Relaxed structures from a DFT study of these cases, among others:
- the (210) surface of HfSi (Pnma)
- the (111) surface of HfSi (Pnma)
- the (101) surface of HfSi (Pnma)
- the (110) surface of HfSi (Pnma)
- the (010) surface of HfSi (Pnma)
- the (001) surface of HfSi (Pnma)
- the (011) surface of HfSi (Pnma)
- the (100) surface of HfSi (Pnma)

They can include metastable forms and reference structures, such as a clean host or a free molecule. Learned potentials proposed many of the starting structures, and made any amorphous part.

A slab (10 Hf and 8 Si atoms), relaxed in rev-vdW-DF2 with the first 2 atoms held:
18
Lattice="3.7779 0 0 0 5.2335 0 0 0 28" pbc="T T F"
Hf 0.944 0.661 12.878
Hf 2.833 3.277 13.905
Hf 0.945 0.705 6.111
Hf 2.833 3.26 7.002
Si 2.833 0.724 7.938
Si 0.944 4.477 8.494
Hf 0.944 1.939 9.436
Hf 2.833 4.565 10.451
Si 2.834 1.876 11.374
Si 0.944 3.357 11.965
Si 2.833 0.74 14.818
Si 0.944 4.493 15.409
Hf 0.945 1.948 16.332
Hf 2.833 4.556 17.347
Si 2.834 1.86 18.289
Si 0.944 3.341 18.844
Hf 0.945 0.644 19.781
Hf 2.833 3.322 20.671

A slab (8 Hf and 8 Si atoms), relaxed in rev-vdW-DF2 with the first 2 atoms held:
16
Lattice="3.7779 0 0 0 5.2335 0 0 0 26" pbc="T T F"
Hf 0.944 0.661 11.852
Hf 2.833 3.277 12.878
Hf 2.833 3.211 6.281
Si 2.833 0.647 6.701
Si 0.945 4.553 7.489
Hf 0.944 1.979 8.411
Hf 2.833 4.574 9.426
Si 2.833 1.884 10.336
Si 0.944 3.351 10.94
Si 2.833 0.734 13.79
Si 0.944 4.501 14.394
Hf 0.944 1.957 15.304
Hf 2.833 4.596 16.32
Si 2.833 1.936 17.241
Si 0.945 3.264 18.03
Hf 0.945 0.594 18.449

A slab (8 Hf and 10 Si atoms), relaxed in rev-vdW-DF2 with the first 4 atoms held:
18
Lattice="3.7779 0 0 0 5.2335 0 0 0 28" pbc="T T F"
Hf 2.833 4.573 11.974
Si 2.833 1.878 12.878
Si 0.944 3.356 13.482
Hf 0.944 0.661 14.387
Si 2.833 1.982 6.013
Si 0.945 3.413 6.43
Hf 0.945 0.675 7.532
Hf 2.834 3.248 8.585
Si 2.834 0.708 9.432
Si 0.945 4.495 10.048
Hf 0.944 1.949 10.933
Hf 2.834 3.285 15.428
Si 2.834 0.74 16.312
Si 0.945 4.526 16.927
Hf 0.945 1.987 17.774
Hf 2.834 4.56 18.827
Si 2.833 1.821 19.93
Si 0.945 3.253 20.346

A slab (8 Hf and 8 Si atoms), relaxed in rev-vdW-DF2 with the first 4 atoms held:
16
Lattice="3.7779 0 0 0 5.2335 0 0 0 27" pbc="T T F"
Hf 2.833 4.573 11.37
Si 2.833 1.878 12.274
Si 0.944 3.356 12.878
Hf 0.944 0.661 13.783
Si 0.945 3.31 5.977
Hf 0.945 0.7 6.935
Hf 2.834 3.247 7.908
Si 2.833 0.725 8.813
Si 0.945 4.491 9.414
Hf 0.944 1.951 10.342
Hf 2.834 3.283 14.81
Si 2.833 0.743 15.738
Si 0.945 4.509 16.339
Hf 0.945 1.988 17.245
Hf 2.834 4.535 18.218
Si 2.833 1.925 19.176

A slab (12 Hf and 12 Si atoms), relaxed in rev-vdW-DF2 with the first 4 atoms held:
24
Lattice="3.7779 0 0 0 6.8782 0 0 0 28" pbc="T T F"
Hf 0.944 2.233 12.633
Si 2.833 0.302 12.711
Si 2.833 3.741 13.85
Hf 0.944 5.672 13.928
Si 0.945 6.702 5.913
Hf 2.834 4.625 6.187
Si 2.833 0.286 7.372
Hf 0.945 2.295 7.384
Si 2.833 3.746 8.647
Hf 0.945 5.666 8.689
Hf 2.833 1.19 9.979
Si 0.944 3.143 10.091
Si 0.944 6.581 11.229
Hf 2.833 4.649 11.327
Hf 2.834 1.21 15.235
Si 0.945 3.142 15.333
Si 0.945 6.582 16.47
Hf 2.834 4.629 16.583
Si 2.834 0.307 17.914
Hf 0.945 2.227 17.872
Si 2.834 3.725 19.19
Hf 0.945 5.734 19.177
Hf 2.834 1.185 20.374
Si 0.945 3.263 20.648

A slab (12 Hf and 12 Si atoms), relaxed in rev-vdW-DF2 with the first 4 atoms held:
24
Lattice="3.7779 0 0 0 6.8782 0 0 0 28" pbc="T T F"
Hf 2.833 4.646 12.529
Si 0.944 6.576 12.451
Si 2.833 0.302 13.928
Hf 0.944 2.233 13.85
Si 0.944 3.229 6.02
Hf 2.833 1.425 6.16
Si 0.944 6.57 7.027
Hf 2.833 4.609 7.324
Hf 0.944 2.205 8.644
Si 2.833 0.287 8.677
Si 2.833 3.74 9.851
Hf 0.944 5.672 9.876
Hf 2.833 1.21 11.235
Si 0.944 3.141 11.319
Si 2.833 3.737 15.061
Hf 0.944 5.668 15.145
Hf 2.833 1.205 16.504
Si 0.944 3.138 16.529
Hf 2.833 4.672 17.736
Si 0.944 6.591 17.703
Hf 0.943 2.27 19.057
Si 2.832 0.308 19.353
Hf 0.943 5.454 20.22
Si 2.832 3.65 20.361

A slab (16 Hf and 14 Si atoms), relaxed in rev-vdW-DF2 with the first 6 atoms held:
30
Lattice="3.7779 0 0 0 8.6429 0 0 0 29" pbc="T T F"
Hf 0.944 4.77 12.733
Si 2.833 6.708 12.789
Si 0.944 1.905 13.154
Si 2.833 3.281 13.964
Si 0.944 7.122 14.33
Hf 2.833 0.416 14.385
Si 0.945 0.81 5.925
Hf 2.834 2.656 6.179
Hf 2.834 7.891 7.08
Hf 0.945 5.075 7.478
Hf 0.945 1.604 8.591
Si 2.834 3.571 8.633
Si 0.945 7.362 8.924
Si 2.833 0.091 9.789
Si 0.945 3.959 10.155
Hf 2.834 5.895 10.212
Hf 2.833 2.36 11.28
Hf 0.945 8.284 11.679
Hf 2.833 5.545 15.44
Hf 0.945 2.824 15.839
Hf 0.945 7.932 16.907
Si 2.834 1.226 16.964
Si 0.944 5.093 17.33
Si 2.834 6.466 18.195
Si 0.944 1.613 18.486
Hf 2.833 3.58 18.528
Hf 2.833 0.108 19.641
Hf 0.945 5.935 20.039
Hf 0.944 2.527 20.94
Si 2.833 4.373 21.194

A slab (14 Hf and 12 Si atoms), relaxed in rev-vdW-DF2 with the first 6 atoms held:
26
Lattice="3.7779 0 0 0 8.6429 0 0 0 26" pbc="T T F"
Hf 0.944 4.77 11.626
Si 2.833 6.708 11.682
Si 0.944 1.905 12.047
Si 2.833 3.281 12.857
Si 0.944 7.122 13.223
Hf 2.833 0.416 13.279
Hf 2.833 7.69 6.137
Hf 0.944 5.278 6.471
Si 2.833 3.54 7.322
Hf 0.944 1.557 7.521
Si 0.944 7.43 7.951
Si 2.833 0.101 8.726
Si 0.945 3.975 8.998
Hf 2.834 5.895 9.099
Hf 2.834 2.396 10.133
Hf 0.944 8.294 10.604
Hf 2.833 5.535 14.301
Hf 0.944 2.79 14.771
Hf 0.944 7.934 15.805
Si 2.833 1.211 15.907
Si 0.945 5.086 16.179
Si 2.833 6.399 16.954
Hf 2.834 3.629 17.383
Si 0.945 1.646 17.584
Hf 2.834 8.55 18.435
Hf 0.945 6.138 18.769

A slab (12 Hf and 12 Si atoms), relaxed in rev-vdW-DF2 with the first 6 atoms held:
24
Lattice="3.7779 0 0 0 8.6429 0 0 0 26" pbc="T T F"
Hf 0.944 4.77 11.216
Si 2.833 6.708 11.272
Si 0.944 1.905 11.638
Si 2.833 3.281 12.448
Si 0.944 7.122 12.813
Hf 2.833 0.416 12.869
Hf 0.946 5.164 6.248
Si 2.835 3.432 6.674
Hf 0.945 1.65 7.233
Si 0.945 7.536 7.276
Si 2.834 0.078 8.284
Si 0.944 3.954 8.672
Hf 2.833 5.874 8.655
Hf 2.833 2.366 9.744
Hf 0.945 8.283 10.162
Hf 2.833 5.546 13.923
Hf 0.944 2.82 14.341
Si 2.833 1.232 15.413
Hf 0.945 7.955 15.43
Si 0.944 5.109 15.801
Si 2.833 6.293 16.809
Hf 2.833 3.536 16.852
Si 0.944 1.754 17.409
Hf 2.833 0.021 17.838

A slab (14 Hf and 16 Si atoms), relaxed in rev-vdW-DF2 with the first 6 atoms held:
30
Lattice="3.7779 0 0 0 8.6429 0 0 0 28" pbc="T T F"
Si 0.944 3.952 11.762
Hf 2.833 5.89 11.817
Hf 2.833 2.369 12.869
Hf 0.944 8.291 13.279
Hf 0.944 4.77 14.33
Si 2.833 6.708 14.385
Si 2.833 0.478 5.999
Si 0.944 4.298 6.217
Hf 0.944 7.059 6.178
Si 2.833 5.496 7.197
Si 0.944 0.787 7.527
Hf 2.833 2.739 7.659
Hf 2.833 7.809 8.705
Hf 0.944 5.13 9.115
Hf 0.944 1.596 10.126
Si 2.833 3.54 10.214
Si 0.945 7.379 10.591
Si 2.833 0.115 11.389
Si 0.945 1.902 14.759
Si 2.833 3.281 15.556
Si 0.945 7.12 15.934
Hf 2.834 0.421 16.022
Hf 2.834 5.53 17.032
Hf 0.945 2.851 17.442
Hf 0.945 7.92 18.489
Si 2.833 1.23 18.62
Si 0.945 5.164 18.95
Si 2.834 6.361 19.93
Hf 2.834 3.6 19.969
Si 0.945 1.539 20.149

A slab (12 Hf and 14 Si atoms), relaxed in rev-vdW-DF2 with the first 6 atoms held:
26
Lattice="3.7779 0 0 0 8.6429 0 0 0 27" pbc="T T F"
Si 0.944 3.952 11.341
Hf 2.833 5.89 11.396
Hf 2.833 2.369 12.448
Hf 0.944 8.291 12.857
Hf 0.944 4.77 13.909
Si 2.833 6.708 13.964
Si 0.944 4.306 5.976
Si 2.833 5.622 6.647
Si 0.944 0.751 7.129
Hf 2.833 2.66 7.266
Hf 2.833 7.882 8.224
Hf 0.944 5.076 8.688
Hf 0.944 1.607 9.757
Si 2.833 3.537 9.793
Si 0.944 7.37 10.109
Si 2.833 0.093 10.956
Si 0.944 1.924 14.349
Si 2.834 3.29 15.196
Hf 2.833 0.411 15.548
Si 0.945 7.123 15.512
Hf 2.834 5.585 16.617
Hf 0.945 2.778 17.081
Hf 0.945 8 18.039
Si 2.834 1.266 18.176
Si 0.944 5.038 18.658
Si 2.833 6.354 19.328

A slab (16 Hf and 16 Si atoms), relaxed in rev-vdW-DF2 with the first 6 atoms held:
32
Lattice="3.7779 0 0 0 8.6429 0 0 0 29" pbc="T T F"
Hf 0.944 1.601 13.099
Si 2.833 3.538 13.154
Si 0.944 7.379 13.52
Si 2.833 0.112 14.33
Si 0.944 3.952 14.696
Hf 2.833 5.89 14.751
Si 2.833 2.217 6.008
Si 0.944 6.342 6.296
Hf 2.833 8.22 6.483
Hf 2.833 4.697 7.352
Hf 0.944 1.932 7.884
Si 2.833 0.384 9.025
Hf 0.944 7.102 8.954
Si 0.944 4.229 9.281
Si 2.833 5.573 10.13
Si 0.944 0.788 10.546
Hf 2.833 2.731 10.586
Hf 2.833 7.83 11.637
Hf 0.944 5.117 12.034
Hf 2.833 2.374 15.816
Hf 0.944 8.304 16.213
Hf 0.944 4.76 17.263
Si 2.833 6.703 17.304
Si 0.944 1.918 17.719
Si 2.833 3.262 18.569
Si 0.944 7.107 18.825
Hf 2.833 0.389 18.895
Hf 2.833 5.559 19.966
Hf 0.944 2.794 20.498
Hf 0.944 7.914 21.367
Si 2.833 1.149 21.555
Si 0.945 5.274 21.841

A slab (16 Hf and 16 Si atoms), relaxed in rev-vdW-DF2 with the first 8 atoms held:
32
Lattice="5.2335 0 0 0 6.8782 0 0 0 27" pbc="T T F"
Si 4.495 0.302 11.667
Hf 1.956 1.206 11.667
Si 3.356 3.741 11.667
Hf 0.661 4.646 11.667
Hf 4.573 2.233 13.556
Si 1.878 3.137 13.556
Hf 3.277 5.672 13.556
Si 0.739 6.576 13.556
Si 2.048 3.19 5.923
Si 0.569 6.63 5.923
Hf 4.627 2.25 6.18
Hf 3.224 5.689 6.18
Si 4.518 0.3 7.923
Hf 1.985 1.216 7.854
Si 3.333 3.739 7.923
Hf 0.631 4.655 7.854
Hf 4.571 2.233 9.788
Si 1.878 3.141 9.778
Hf 3.279 5.672 9.788
Si 0.738 6.58 9.778
Si 4.495 0.298 15.445
Hf 1.955 1.206 15.435
Si 3.355 3.737 15.445
Hf 0.662 4.645 15.435
Si 1.901 3.139 17.299
Si 0.716 6.579 17.299
Hf 4.602 2.224 17.369
Hf 3.248 5.663 17.369
Hf 2.01 1.189 19.043
Hf 0.607 4.628 19.042
Si 4.664 0.249 19.299
Si 3.186 3.688 19.299

A slab (16 Hf and 18 Si atoms), relaxed in rev-vdW-DF2 with the first 6 atoms held:
34
Lattice="5.2335 0 0 0 7.8474 0 0 0 27" pbc="T T F"
Hf 1.956 4.139 11.693
Hf 3.277 1.115 12.187
Si 0.739 1.907 12.623
Si 3.356 6.36 12.913
Hf 0.661 7.153 13.349
Hf 4.573 4.129 13.843
Si 0.523 5.584 6.012
Si 3.283 2.168 6.25
Hf 0.671 2.972 6.787
Hf 4.587 7.71 7.256
Si 1.933 0.645 7.476
Si 4.359 5.083 7.826
Hf 1.873 5.945 8.429
Hf 3.229 2.908 8.914
Si 0.695 3.728 9.324
Si 3.323 0.311 9.593
Hf 0.651 1.119 10.016
Hf 4.583 5.942 10.524
Si 1.889 6.749 10.974
Si 4.496 3.335 11.258
Si 1.879 4.933 14.277
Si 4.506 1.518 14.562
Hf 1.966 2.325 15.012
Hf 3.268 7.149 15.519
Si 0.706 0.109 15.943
Si 3.312 4.54 16.212
Hf 0.612 5.36 16.622
Hf 4.491 2.323 17.106
Si 1.742 3.185 17.71
Si 4.55 7.623 18.059
Hf 1.971 0.558 18.28
Hf 3.288 5.297 18.749
Si 0.667 6.1 19.286
Si 3.141 2.684 19.523

A slab (16 Hf and 16 Si atoms), relaxed in rev-vdW-DF2 with the first 6 atoms held:
32
Lattice="5.2335 0 0 0 7.8474 0 0 0 26" pbc="T T F"
Hf 1.956 4.139 11.402
Hf 3.277 1.115 11.896
Si 0.739 1.907 12.332
Si 3.356 6.36 12.623
Hf 0.661 7.153 13.058
Hf 4.573 4.129 13.552
Si 3.264 2.108 5.954
Hf 0.625 2.808 6.593
Hf 4.581 7.759 7.081
Si 1.916 0.551 7.158
Si 4.528 5.121 7.501
Hf 1.952 5.925 8.167
Hf 3.248 2.916 8.579
Si 0.716 3.728 9.036
Si 3.304 0.317 9.332
Hf 0.641 1.117 9.733
Hf 4.573 5.933 10.226
Si 1.875 6.743 10.701
Si 4.492 3.337 10.958
Si 1.875 4.93 13.997
Si 4.492 1.525 14.254
Hf 1.956 2.334 14.729
Hf 3.258 7.15 15.221
Si 0.688 0.103 15.622
Si 3.332 4.539 15.918
Hf 0.631 5.352 16.376
Hf 4.569 2.343 16.787
Si 1.912 3.147 17.454
Si 4.533 7.717 17.796
Hf 1.965 0.508 17.873
Hf 3.241 5.46 18.362
Si 0.647 6.16 19

A slab (16 Hf and 14 Si atoms), relaxed in rev-vdW-DF2 with the first 6 atoms held:
30
Lattice="5.2335 0 0 0 7.8474 0 0 0 26" pbc="T T F"
Hf 1.956 4.139 10.967
Hf 3.277 1.115 11.461
Si 0.739 1.907 11.896
Si 3.356 6.36 12.187
Hf 0.661 7.153 12.623
Hf 4.573 4.129 13.117
Hf 0.57 2.823 6.24
Hf 4.612 7.823 6.672
Si 1.953 0.668 6.76
Si 4.507 5.159 7.024
Hf 1.954 5.964 7.705
Hf 3.281 2.901 8.091
Si 0.746 3.757 8.62
Si 3.298 0.327 8.901
Hf 0.644 1.117 9.308
Hf 4.574 5.952 9.778
Si 1.881 6.742 10.264
Si 4.489 3.344 10.505
Si 1.872 4.924 13.578
Si 4.497 1.526 13.82
Hf 1.957 2.316 14.305
Hf 3.261 7.151 14.775
Si 0.681 0.093 15.183
Si 3.363 4.511 15.463
Hf 0.665 5.366 15.993
Hf 4.571 2.304 16.378
Si 1.89 3.109 17.059
Si 4.57 7.6 17.324
Hf 1.996 0.444 17.411
Hf 3.187 5.444 17.844

A slab (16 Hf and 16 Si atoms), relaxed in rev-vdW-DF2 with the first 6 atoms held:
32
Lattice="5.2335 0 0 0 7.8474 0 0 0 26" pbc="T T F"
Si 1.878 6.74 11.402
Si 4.495 3.346 11.693
Hf 1.956 4.139 12.129
Hf 3.277 1.115 12.623
Si 0.739 1.907 13.058
Si 3.356 6.36 13.349
Hf 3.181 4.64 6.283
Si 0.546 5.518 6.369
Si 3.363 2.065 6.597
Hf 0.635 2.918 7.271
Hf 4.575 7.697 7.705
Si 1.903 0.63 7.914
Si 4.534 5.125 8.441
Hf 1.97 5.929 8.812
Hf 3.263 2.895 9.318
Si 0.73 3.703 9.789
Si 3.323 0.315 10.025
Hf 0.645 1.101 10.46
Hf 4.573 5.948 10.984
Hf 0.661 7.153 13.767
Hf 4.588 4.152 14.291
Si 1.911 4.938 14.726
Si 4.503 1.55 14.962
Hf 1.971 2.358 15.433
Hf 3.264 7.171 15.94
Si 0.7 0.128 16.31
Si 3.33 4.624 16.838
Hf 0.658 5.404 17.046
Hf 4.598 2.336 17.48
Si 1.871 3.188 18.154
Si 4.688 7.583 18.382
Hf 2.053 0.613 18.468

A slab (20 Hf and 16 Si atoms), relaxed in rev-vdW-DF2 with the first 8 atoms held:
36
Lattice="6.4546 0 0 0 6.8782 0 0 0 27" pbc="T T F"
Si 5.095 3.741 11.307
Si 1.867 6.576 11.307
Hf 3.96 1.206 12.126
Hf 0.733 2.233 12.126
Hf 2.91 4.646 12.885
Hf 6.137 5.672 12.885
Si 1.775 0.302 13.704
Si 5.003 3.137 13.704
Hf 6.088 1.209 6.134
Hf 2.861 2.231 6.134
Hf 4.946 4.582 6.805
Hf 1.719 5.734 6.805
Si 3.87 0.237 7.498
Si 0.642 3.202 7.499
Si 2.888 3.764 8.26
Si 6.116 6.553 8.26
Hf 1.782 1.205 9.045
Hf 5.009 2.234 9.045
Hf 0.711 4.639 9.827
Hf 3.939 5.678 9.827
Si 6.034 0.305 10.638
Si 2.806 3.134 10.638
Si 0.836 3.744 14.373
Si 4.064 6.573 14.373
Hf 6.159 1.2 15.184
Hf 2.932 2.239 15.185
Hf 5.088 4.644 15.966
Hf 1.861 5.673 15.966
Si 3.982 0.325 16.751
Si 0.754 3.114 16.751
Si 3 3.676 17.513
Si 6.228 6.641 17.513
Hf 1.924 1.144 18.206
Hf 5.151 2.294 18.206
Hf 0.781 4.647 18.877
Hf 4.009 5.67 18.877

A slab (20 Hf and 20 Si atoms), relaxed in rev-vdW-DF2 with the first 8 atoms held:
40
Lattice="6.4546 0 0 0 6.8782 0 0 0 28" pbc="T T F"
Hf 0.699 4.646 12.126
Hf 3.926 5.672 12.126
Si 6.019 0.302 12.945
Si 2.791 3.137 12.945
Si 5.095 3.741 13.612
Si 1.867 6.576 13.612
Hf 3.96 1.206 14.431
Hf 0.733 2.233 14.431
Hf 2.819 4.684 6.279
Hf 6.047 5.633 6.279
Si 1.642 0.332 6.678
Si 4.869 3.107 6.678
Si 0.702 3.561 7.352
Si 3.929 6.756 7.352
Hf 6.052 1.197 8.322
Hf 2.824 2.242 8.323
Hf 4.967 4.666 9.045
Hf 1.74 5.652 9.046
Si 3.834 0.281 9.862
Si 0.607 3.158 9.862
Si 2.89 3.737 10.557
Si 6.117 6.58 10.557
Hf 1.761 1.208 11.361
Hf 4.988 2.231 11.361
Hf 2.898 4.647 15.197
Hf 6.125 5.67 15.197
Si 1.769 0.299 16.001
Si 4.996 3.141 16.001
Si 0.824 3.72 16.696
Si 4.052 6.597 16.696
Hf 6.146 1.227 17.513
Hf 2.919 2.212 17.512
Hf 5.062 4.636 18.236
Hf 1.834 5.681 18.235
Si 3.957 0.122 19.206
Si 0.729 3.317 19.207
Si 3.017 3.771 19.879
Si 6.245 6.547 19.88
Hf 1.84 1.245 20.279
Hf 5.067 2.194 20.279

A slab (16 Hf and 20 Si atoms), relaxed in rev-vdW-DF2 with the first 8 atoms held:
36
Lattice="6.4546 0 0 0 6.8782 0 0 0 26" pbc="T T F"
Hf 0.699 4.646 11.307
Hf 3.926 5.672 11.307
Si 6.019 0.302 12.126
Si 2.791 3.137 12.126
Si 5.095 3.741 12.793
Si 1.867 6.576 12.793
Hf 3.96 1.206 13.612
Hf 0.733 2.233 13.612
Si 1.659 0.278 6.016
Si 4.887 3.161 6.016
Si 0.624 3.715 6.645
Si 3.851 6.602 6.645
Hf 6.041 1.169 7.459
Hf 2.815 2.27 7.459
Hf 4.932 4.651 8.258
Hf 1.704 5.667 8.258
Si 3.808 0.305 9.039
Si 0.581 3.135 9.039
Si 2.882 3.737 9.723
Si 6.109 6.58 9.723
Hf 1.759 1.219 10.553
Hf 4.986 2.221 10.553
Hf 2.9 4.658 14.367
Hf 6.127 5.66 14.366
Si 1.777 0.298 15.197
Si 5.004 3.141 15.197
Si 0.851 3.744 15.881
Si 4.078 6.573 15.881
Hf 6.181 1.212 16.661
Hf 2.954 2.227 16.661
Hf 5.072 4.608 17.461
Hf 1.845 5.709 17.46
Si 4.035 0.276 18.274
Si 0.808 3.164 18.275
Si 3 3.717 18.904
Si 6.227 6.6 18.904

A slab (20 Hf and 20 Si atoms), relaxed in rev-vdW-DF2 with the first 8 atoms held:
40
Lattice="6.4546 0 0 0 6.8782 0 0 0 28" pbc="T T F"
Si 2.884 3.741 12.126
Si 6.111 6.576 12.126
Hf 1.749 1.206 12.945
Hf 4.976 2.233 12.945
Hf 0.699 4.646 13.704
Hf 3.926 5.672 13.704
Si 6.019 0.302 14.523
Si 2.791 3.137 14.523
Si 4.856 3.65 6.071
Si 1.628 6.667 6.071
Hf 3.763 1.276 6.916
Hf 0.535 2.163 6.915
Hf 2.757 4.637 7.561
Hf 5.984 5.681 7.561
Si 1.624 0.267 8.42
Si 4.851 3.172 8.421
Si 0.691 3.763 9.047
Si 3.918 6.554 9.047
Hf 6.005 1.203 9.868
Hf 2.777 2.236 9.868
Hf 4.953 4.656 10.651
Hf 1.725 5.662 10.651
Si 3.813 0.301 11.451
Si 0.586 3.138 11.451
Si 5.089 3.74 15.198
Si 1.862 6.577 15.198
Hf 3.95 1.217 15.998
Hf 0.722 2.222 15.998
Hf 2.898 4.643 16.781
Hf 6.125 5.675 16.781
Si 1.757 0.324 17.602
Si 4.984 3.115 17.602
Si 0.824 3.706 18.229
Si 4.051 6.611 18.229
Hf 6.145 1.198 19.088
Hf 2.918 2.241 19.088
Hf 5.14 4.715 19.734
Hf 1.912 5.602 19.733
Si 4.046 0.211 20.579
Si 0.819 3.228 20.579

A slab (20 Hf and 18 Si atoms), relaxed in rev-vdW-DF2 with the first 8 atoms held:
38
Lattice="3.7779 0 0 0 12.5247 0 0 0 26" pbc="T T F"
Si 2.833 7.543 11.123
Si 2.833 2.233 11.748
Hf 2.833 10.161 11.761
Hf 0.944 0.387 12.34
Hf 2.833 4.981 12.472
Si 0.944 3.136 13.064
Hf 0.944 7.732 13.052
Si 0.944 10.35 13.69
Si 2.833 6.145 5.88
Hf 2.833 1.232 6.158
Hf 0.945 4.144 6.678
Hf 2.834 8.844 6.763
Si 0.945 6.942 7.213
Hf 0.944 11.498 7.317
Si 0.945 1.605 7.949
Si 2.833 3.138 8.251
Hf 2.834 5.793 8.851
Si 2.833 10.41 8.875
Hf 0.944 8.536 9.434
Hf 2.833 0.617 9.598
Hf 0.944 3.358 10.179
Si 0.944 11.29 10.172
Si 0.944 5.981 10.8
Si 2.834 11.912 14.012
Hf 2.833 2.01 14.633
Si 2.833 6.603 14.641
Hf 0.944 4.751 15.214
Hf 2.833 9.357 15.379
Si 0.944 7.483 15.937
Hf 0.945 12.1 15.962
Si 0.944 2.231 16.561
Si 2.833 3.763 16.863
Hf 2.833 6.395 17.495
Si 2.834 10.951 17.599
Hf 0.945 9.049 18.049
Hf 2.833 1.224 18.134
Hf 0.945 4.136 18.654
Si 0.945 11.748 18.932

A slab (22 Hf and 20 Si atoms), relaxed in rev-vdW-DF2 with the first 8 atoms held:
42
Lattice="3.7779 0 0 0 12.5247 0 0 0 28" pbc="T T F"
Hf 2.833 0.608 11.88
Hf 0.944 3.358 12.46
Si 0.944 11.287 12.472
Si 0.944 5.976 13.098
Si 2.833 7.543 13.405
Si 2.833 2.233 14.03
Hf 2.833 10.161 14.043
Hf 0.944 0.387 14.622
Hf 2.834 4.464 6.267
Hf 0.944 12.462 6.253
Si 0.945 2.589 6.608
Hf 0.945 7.001 6.773
Si 0.944 9.758 7.084
Si 2.833 11.252 7.617
Hf 2.834 1.429 8.223
Si 2.834 6.038 8.344
Hf 0.945 4.17 8.875
Hf 2.833 8.768 9.004
Si 0.944 6.924 9.615
Hf 0.944 11.485 9.557
Si 0.945 1.591 10.2
Si 2.833 3.161 10.526
Hf 2.833 5.785 11.193
Si 2.833 10.394 11.151
Hf 0.944 8.548 11.746
Hf 2.833 4.972 14.757
Hf 0.944 7.734 15.31
Si 0.944 3.125 15.351
Si 0.944 10.358 15.976
Si 2.833 11.928 16.303
Hf 2.833 2.034 16.945
Si 2.833 6.596 16.888
Hf 0.944 4.751 17.499
Hf 2.833 9.35 17.627
Si 0.944 7.482 18.158
Hf 0.945 12.091 18.28
Si 0.944 2.267 18.886
Si 2.833 3.761 19.419
Hf 2.833 6.518 19.73
Si 2.833 10.93 19.895
Hf 2.833 1.057 20.25
Hf 0.945 9.055 20.236

A slab (20 Hf and 20 Si atoms), relaxed in rev-vdW-DF2 with the first 8 atoms held:
40
Lattice="3.7779 0 0 0 12.5247 0 0 0 28" pbc="T T F"
Hf 2.833 0.608 11.748
Hf 0.944 3.358 12.328
Si 0.944 11.287 12.34
Si 0.944 5.976 12.966
Si 2.833 7.543 13.272
Si 2.833 2.233 13.898
Hf 2.833 10.161 13.911
Hf 0.944 0.387 14.49
Hf 2.834 4.423 6.158
Si 0.945 2.605 6.516
Hf 0.944 7.091 6.69
Si 0.944 9.809 6.987
Si 2.833 11.309 7.33
Hf 2.834 1.451 8.075
Si 2.833 6.043 8.213
Hf 0.944 4.191 8.783
Hf 2.833 8.781 8.869
Hf 0.944 11.446 9.424
Si 0.945 6.928 9.498
Si 0.945 1.563 10.021
Si 2.833 3.132 10.395
Si 2.833 10.401 11.018
Hf 2.834 5.772 11.061
Hf 0.944 8.553 11.62
Hf 2.833 4.966 14.618
Si 0.945 3.118 15.219
Hf 0.944 7.747 15.178
Si 0.945 10.387 15.844
Si 2.834 11.957 16.218
Si 2.833 6.591 16.74
Hf 2.833 2.073 16.814
Hf 0.943 4.737 17.368
Hf 2.835 9.329 17.456
Si 0.946 7.475 18.025
Hf 0.945 12.068 18.164
Si 0.944 2.211 18.908
Si 2.832 3.711 19.251
Hf 2.835 6.429 19.549
Si 2.834 10.915 19.723
Hf 0.946 9.097 20.08

A slab (18 Hf and 20 Si atoms), relaxed in rev-vdW-DF2 with the first 8 atoms held:
38
Lattice="3.7779 0 0 0 12.5247 0 0 0 27" pbc="T T F"
Hf 2.833 0.608 11.169
Hf 0.944 3.358 11.748
Si 0.944 11.287 11.761
Si 0.944 5.976 12.386
Si 2.833 7.543 12.693
Si 2.833 2.233 13.319
Hf 2.833 10.161 13.331
Hf 0.944 0.387 13.911
Si 0.945 2.666 6.16
Hf 0.944 7.329 6.232
Si 0.945 9.932 6.392
Si 2.833 11.357 6.78
Si 2.833 5.951 7.416
Hf 2.833 1.423 7.531
Hf 0.944 4.214 8.246
Hf 2.833 8.79 8.244
Si 0.944 6.967 8.907
Hf 0.944 11.485 8.869
Si 0.944 1.581 9.48
Si 2.833 3.138 9.824
Hf 2.833 5.788 10.436
Si 2.833 10.397 10.434
Hf 0.944 8.557 11.052
Hf 2.833 4.962 14.027
Si 0.944 3.122 14.645
Hf 0.944 7.731 14.644
Si 0.944 10.381 15.255
Si 2.833 11.938 15.599
Hf 2.833 2.034 16.21
Si 2.833 6.552 16.172
Hf 0.945 4.729 16.835
Hf 2.833 9.305 16.833
Hf 0.944 12.096 17.549
Si 0.945 7.569 17.663
Si 0.944 2.162 18.299
Si 2.833 3.587 18.688
Hf 2.833 6.191 18.848
Si 2.833 10.853 18.919

A slab (20 Hf and 22 Si atoms), relaxed in rev-vdW-DF2 with the first 8 atoms held:
42
Lattice="3.7779 0 0 0 12.5247 0 0 0 28" pbc="T T F"
Si 2.833 3.169 12.055
Hf 2.833 5.787 12.693
Si 2.833 10.384 12.68
Hf 0.944 8.538 13.272
Hf 2.833 0.608 13.405
Hf 0.944 3.358 13.984
Si 0.944 11.287 13.997
Si 0.944 5.976 14.622
Si 0.945 5.486 5.885
Si 2.834 6.967 6.128
Si 2.834 1.732 6.815
Hf 2.833 9.504 7.056
Hf 2.834 4.438 7.617
Hf 0.944 12.284 7.603
Si 0.945 2.518 8.144
Hf 0.944 7.16 8.258
Si 0.944 9.767 8.882
Si 2.833 11.307 9.198
Hf 2.833 1.406 9.809
Si 2.833 6.01 9.792
Hf 0.945 4.15 10.353
Hf 2.834 8.766 10.532
Si 0.945 6.915 11.116
Hf 0.944 11.519 11.12
Si 0.944 1.608 11.744
Si 2.834 7.537 14.933
Si 2.833 2.23 15.561
Hf 2.833 10.151 15.558
Hf 0.944 0.379 16.145
Hf 2.833 4.995 16.324
Si 0.945 3.135 16.886
Hf 0.945 7.739 16.868
Si 0.944 10.363 17.479
Si 2.833 11.904 17.796
Hf 2.833 1.986 18.42
Si 2.834 6.626 18.533
Hf 0.945 4.707 19.06
Hf 2.834 9.386 19.073
Hf 0.944 12.165 19.622
Si 0.944 7.413 19.862
Si 0.945 2.178 20.549
Si 2.834 3.659 20.793
